Relaxed structures from a DFT study of a free-standing (11-20) film of 5 cation layers cut from wurtzite (P63mc) GaN; bare

They can include metastable forms, forms that only their symmetry keeps from distorting, and reference structures, such as a clean host or a free molecule. Many lattices were held, and may come from another functional. Learned potentials proposed many of the starting structures, and made any amorphous part.

A film (10 Ga and 10 N atoms), relaxed in r2SCAN+rVV10:
20
Lattice="5.1883 0 0 0 5.516 0 0 0 20.4" pbc="T T F"
N 1.927 1.819 7.001
N 4.521 3.692 7.001
Ga 0.112 2.021 7.217
Ga 2.707 3.491 7.217
Ga 2.577 0.904 8.562
N 4.529 0.916 8.595
N 1.935 4.595 8.596
Ga 5.171 4.608 8.562
N 1.952 1.817 10.2
Ga 5.181 1.846 10.2
Ga 2.587 3.666 10.2
N 4.546 3.695 10.2
Ga 2.576 0.904 11.838
N 4.529 0.917 11.805
N 1.935 4.595 11.805
Ga 5.171 4.608 11.838
Ga 0.112 2.021 13.183
Ga 2.707 3.492 13.184
N 1.927 1.82 13.399
N 4.521 3.692 13.399
